Relaxed structures from a DFT study of a vacancy of O at the 180° domain wall on (100) in polar orthorhombic (Pca21) HfO2

They can include metastable forms and reference structures, such as a clean host or a free molecule. Learned potentials proposed many of the starting structures, and made any amorphous part.

The defect with the wall at one place (Hf64O127, charge +1, net moment 1 μB), relaxed in r2SCAN+rVV10:
191
Lattice="5.0433 5.0175 0 -5.0433 5.0175 0 -0.0796 -0.0986 41.7542" pbc="T T T"
Hf -4.944 4.927 0.161
Hf 0.099 4.927 0.161
O -2.789 5.777 0.608
O 2.254 5.777 0.608
O -1.237 3.404 1.254
O -1.237 8.421 1.254
O 1.283 3.593 1.361
O 1.283 8.611 1.361
O -0.468 0.786 1.945
O -0.468 5.803 1.945
Hf -2.398 4.886 2.425
Hf 2.646 4.886 2.425
Hf 0.076 2.563 2.765
Hf 0.076 7.581 2.765
O -3.076 6.62 3.245
O 1.968 6.621 3.245
O -1.16 3.939 3.849
O 3.883 3.939 3.849
O -3.687 3.924 3.98
O 1.356 3.924 3.98
O -0.583 1.584 4.53
O -0.583 6.602 4.53
Hf -2.426 2.558 5.025
Hf -2.426 7.576 5.025
Hf 0.098 4.886 5.372
Hf 0.098 9.904 5.372
O -3.106 5.868 5.891
O 1.937 5.868 5.891
O -1.164 3.517 6.443
O -1.164 8.535 6.444
O 1.359 3.519 6.6
O 1.359 8.537 6.6
O -0.585 0.849 7.147
O -0.585 5.866 7.147
Hf -2.421 4.892 7.638
Hf 2.622 4.892 7.638
Hf 0.097 2.56 7.98
Hf 0.097 7.578 7.981
O -3.109 6.596 8.517
O 1.934 6.596 8.517
O -1.162 3.929 9.055
O 3.881 3.929 9.056
O -3.683 3.932 9.217
O 1.36 3.932 9.216
O -0.586 1.583 9.764
O -0.587 6.6 9.764
Hf -2.421 2.558 10.25
Hf -2.422 7.576 10.25
Hf -4.944 4.892 10.592
Hf 0.099 4.891 10.592
O -3.111 5.876 11.138
O 1.934 5.874 11.137
O -1.16 3.526 11.669
O -1.161 8.544 11.672
O 1.362 3.518 11.834
O 1.363 8.538 11.834
O -0.585 0.853 12.385
O -0.585 5.874 12.383
Hf -2.419 4.895 12.862
Hf 2.623 4.896 12.864
Hf 0.101 2.561 13.206
Hf 0.1 7.587 13.202
O -3.106 6.594 13.761
O 1.933 6.598 13.755
O -1.158 3.925 14.278
O 3.884 3.93 14.294
O 1.365 3.936 14.443
O -3.684 3.941 14.456
O -0.575 1.582 15.018
O -0.584 6.61 15.002
Hf -2.42 2.558 15.477
Hf -2.415 7.575 15.471
Hf -4.939 4.884 15.834
Hf 0.105 4.904 15.803
O -3.113 5.88 16.397
O 1.944 5.877 16.374
O -1.151 3.539 16.876
O -1.157 8.544 16.922
O 1.376 3.53 17.033
O 1.369 8.531 17.067
O -0.575 5.846 17.633
O -0.583 0.855 17.683
Hf -2.413 4.871 18.106
Hf 2.622 4.914 18.117
Hf 0.157 2.593 18.353
Hf 0.09 7.579 18.445
O -3.143 6.576 18.988
O 1.939 6.605 18.992
O -1.158 3.752 19.517
O 1.349 3.923 19.64
O 3.878 3.949 19.553
O -3.697 3.938 19.661
O -0.61 6.576 20.221
Hf -2.453 7.56 20.733
Hf -2.511 2.581 20.755
Hf 0.09 4.864 21.061
Hf 0.08 9.835 21.107
O 1.963 5.817 21.53
O -3.122 5.826 21.559
O -1.205 3.515 22.101
O -1.198 8.528 22.146
O 1.321 3.486 22.231
O 1.293 8.503 22.227
O -0.531 0.841 22.805
O -0.485 5.788 22.887
Hf 2.572 4.891 23.343
Hf -2.446 4.899 23.351
Hf 0.105 2.583 23.673
Hf 0.083 7.567 23.697
O -2.788 6.738 24.047
O 2.195 6.735 24.041
O -1.296 3.786 24.782
O 3.748 3.816 24.786
O -3.821 4.128 24.775
O 1.221 4.125 24.79
O 0.235 1.698 25.502
O 0.208 6.73 25.541
Hf -2.687 2.566 25.95
Hf 2.37 2.569 25.955
Hf -0.136 4.881 26.29
Hf 4.913 4.889 26.282
O -2.093 5.798 26.677
O 2.956 5.807 26.674
O 1.132 3.473 27.346
O 1.132 8.495 27.345
O -1.391 3.524 27.452
O -1.39 8.545 27.453
O 0.506 0.811 28.027
O 0.508 5.823 28.031
Hf -2.668 4.871 28.544
Hf 2.377 4.871 28.544
Hf -0.139 2.546 28.889
Hf -0.139 7.564 28.887
O -1.995 6.598 29.342
O 3.047 6.598 29.343
O -3.92 3.924 29.932
O 1.125 3.925 29.933
O -1.398 3.914 30.075
O 3.646 3.913 30.075
O 0.54 1.572 30.621
O 0.539 6.591 30.621
Hf -2.66 2.549 31.153
Hf 2.384 2.55 31.153
Hf -0.136 4.879 31.497
Hf 4.907 4.879 31.498
O -1.978 5.853 31.978
O 3.065 5.853 31.978
O 1.127 3.505 32.538
O 1.127 8.522 32.538
O -1.395 3.51 32.691
O -1.395 8.527 32.691
O 0.548 0.84 33.236
O 0.548 5.857 33.236
Hf -2.654 4.879 33.764
Hf 2.389 4.879 33.764
Hf -0.135 2.548 34.108
Hf -0.135 7.565 34.108
O -1.974 6.591 34.6
O 3.069 6.591 34.6
O -3.914 3.921 35.151
O 1.129 3.921 35.151
O -1.392 3.923 35.304
O 3.652 3.923 35.304
O 0.548 1.573 35.859
O 0.548 6.59 35.859
Hf -2.654 2.553 36.373
Hf 2.389 2.553 36.373
Hf -0.13 4.88 36.72
Hf 4.914 4.88 36.72
O -1.973 5.855 37.218
O 3.07 5.855 37.218
O 1.132 3.515 37.769
O 1.132 8.533 37.769
O -1.395 3.5 37.898
O -1.395 8.518 37.898
O 0.52 0.818 38.504
O 0.52 5.836 38.504
Hf -2.631 4.877 38.98
Hf 2.412 4.877 38.98
Hf -0.157 2.554 39.319
Hf -0.157 7.571 39.32
O -2.087 6.653 39.804
O 2.956 6.653 39.804
O -3.839 3.847 40.388
O 1.204 3.847 40.388
O -1.32 4.036 40.494
O 3.724 4.035 40.494
O 0.235 1.663 41.14
O 0.235 6.681 41.14
Hf -2.655 2.513 41.584
Hf 2.388 2.513 41.584

The defect with the wall at one place (Hf64O127, charge +1, net moment 1 μB), relaxed in r2SCAN+rVV10:
191
Lattice="5.0433 5.0175 0 -5.0433 5.0175 0 -0.0796 -0.0986 41.7542" pbc="T T T"
Hf -4.943 4.929 0.161
Hf 0.1 4.929 0.161
O -2.789 5.78 0.608
O 2.255 5.78 0.608
O -1.236 3.405 1.253
O -1.236 8.423 1.254
O 1.284 3.595 1.361
O 1.284 8.613 1.361
O -0.468 0.787 1.944
O -0.467 5.805 1.945
Hf -2.397 4.887 2.425
Hf 2.647 4.887 2.426
Hf 0.077 2.564 2.766
Hf 0.076 7.582 2.766
O -3.075 6.621 3.246
O 1.968 6.621 3.246
O -1.16 3.939 3.849
O 3.884 3.939 3.85
O -3.686 3.925 3.981
O 1.357 3.925 3.981
O -0.582 1.584 4.531
O -0.582 6.602 4.531
Hf -2.425 2.558 5.026
Hf -2.425 7.576 5.026
Hf 0.099 4.887 5.373
Hf 0.099 9.904 5.374
O -3.105 5.868 5.893
O 1.938 5.868 5.893
O -1.163 3.517 6.444
O -1.163 8.534 6.445
O 1.36 3.519 6.601
O 1.36 8.536 6.602
O -0.584 0.848 7.148
O -0.584 5.866 7.148
Hf -2.421 4.891 7.64
Hf 2.623 4.891 7.64
Hf 0.098 2.559 7.982
Hf 0.098 7.577 7.983
O -3.109 6.594 8.519
O 1.935 6.594 8.518
O -1.161 3.927 9.057
O 3.882 3.927 9.058
O -3.682 3.93 9.22
O 1.362 3.93 9.219
O -0.585 1.58 9.765
O -0.586 6.598 9.766
Hf -2.42 2.555 10.253
Hf -2.421 7.573 10.253
Hf -4.944 4.889 10.594
Hf 0.1 4.888 10.595
O -3.11 5.873 11.14
O 1.935 5.872 11.14
O -1.159 3.523 11.671
O -1.16 8.541 11.675
O 1.363 3.515 11.837
O 1.364 8.535 11.837
O -0.585 0.849 12.387
O -0.585 5.87 12.385
Hf -2.418 4.891 12.865
Hf 2.623 4.892 12.867
Hf 0.102 2.557 13.209
Hf 0.1 7.583 13.205
O -3.106 6.589 13.763
O 1.933 6.593 13.758
O -1.158 3.921 14.28
O 3.884 3.926 14.297
O 1.366 3.93 14.447
O -3.684 3.936 14.46
O -0.576 1.577 15.02
O -0.585 6.605 15.003
Hf -2.42 2.553 15.48
Hf -2.415 7.57 15.475
Hf -4.94 4.879 15.837
Hf 0.105 4.899 15.805
O -3.115 5.876 16.4
O 1.941 5.874 16.379
O -1.151 3.533 16.878
O -1.158 8.538 16.925
O 1.375 3.526 17.04
O 1.369 8.527 17.074
O -0.578 5.841 17.628
O -0.588 0.851 17.683
Hf -2.412 4.866 18.11
Hf 2.62 4.908 18.121
Hf 0.152 2.586 18.357
Hf 0.086 7.571 18.447
O -3.152 6.566 18.993
O 1.934 6.594 19.001
O -1.161 3.747 19.519
O 3.876 3.946 19.557
O -3.698 3.927 19.673
O 1.347 3.916 19.651
O -0.629 6.559 20.202
Hf -2.459 7.551 20.735
Hf -2.515 2.572 20.762
Hf 0.08 4.861 21.068
Hf 0.077 9.827 21.112
O -3.155 5.843 21.578
O 1.917 5.837 21.561
O -1.198 3.49 22.102
O -1.19 8.497 22.146
O 1.327 3.501 22.261
O 1.305 8.52 22.259
O -0.626 0.867 22.745
O -0.591 5.826 22.838
Hf -2.443 4.881 23.362
Hf 2.582 4.866 23.351
Hf 0.077 2.549 23.693
Hf 0.064 7.542 23.721
O -3.094 6.617 24.153
O 1.944 6.615 24.15
O -1.196 3.894 24.732
O 3.846 3.906 24.733
O -3.723 3.936 24.839
O 1.318 3.937 24.845
O -0.503 1.6 25.477
O -0.51 6.627 25.51
Hf -2.457 2.536 25.957
Hf -2.462 7.558 25.966
Hf -4.936 4.854 26.291
Hf 0.108 4.852 26.296
O -2.83 5.71 26.656
O 2.22 5.709 26.655
O 1.225 3.299 27.405
O -1.293 3.631 27.395
O 1.227 8.315 27.401
O -1.294 8.648 27.399
O 0.226 0.701 28.14
O 0.235 5.715 28.145
Hf -2.682 4.862 28.562
Hf 2.364 4.864 28.564
Hf -0.132 2.54 28.898
Hf -0.13 7.557 28.895
O -2.086 6.643 29.288
O 2.956 6.645 29.291
O -3.908 3.952 29.96
O 1.136 3.952 29.962
O -1.388 3.903 30.067
O 3.656 3.902 30.068
O 0.51 1.603 30.645
O 0.509 6.623 30.647
Hf -2.665 2.56 31.154
Hf 2.379 2.559 31.154
Hf -0.136 4.883 31.497
Hf 4.907 4.882 31.498
O -1.994 5.849 31.957
O 3.05 5.849 31.957
O 1.128 3.507 32.548
O 1.128 8.525 32.548
O -1.394 3.516 32.688
O -1.394 8.534 32.688
O 0.539 0.84 33.239
O 0.539 5.857 33.239
Hf -2.656 4.884 33.762
Hf 2.387 4.883 33.762
Hf -0.134 2.554 34.108
Hf -0.134 7.571 34.108
O -1.979 6.599 34.593
O 3.064 6.599 34.593
O -3.914 3.928 35.153
O 1.13 3.928 35.153
O -1.391 3.928 35.301
O 3.652 3.928 35.302
O 0.545 1.58 35.859
O 0.545 6.597 35.859
Hf -2.654 2.558 36.371
Hf 2.389 2.558 36.371
Hf -0.13 4.885 36.719
Hf 4.914 4.885 36.719
O -1.975 5.859 37.215
O 3.068 5.859 37.215
O 1.132 3.518 37.769
O 1.132 8.536 37.769
O -1.395 3.504 37.897
O -1.395 8.522 37.897
O 0.519 0.822 38.503
O 0.519 5.839 38.503
Hf -2.631 4.88 38.979
Hf 2.412 4.88 38.979
Hf -0.157 2.557 39.319
Hf -0.157 7.575 39.319
O -2.088 6.657 39.802
O 2.956 6.657 39.802
O -3.838 3.85 40.387
O 1.205 3.85 40.387
O -1.319 4.039 40.493
O 3.724 4.039 40.493
O 0.234 1.666 41.14
O 0.234 6.683 41.14
Hf -2.655 2.515 41.584
Hf 2.389 2.515 41.584
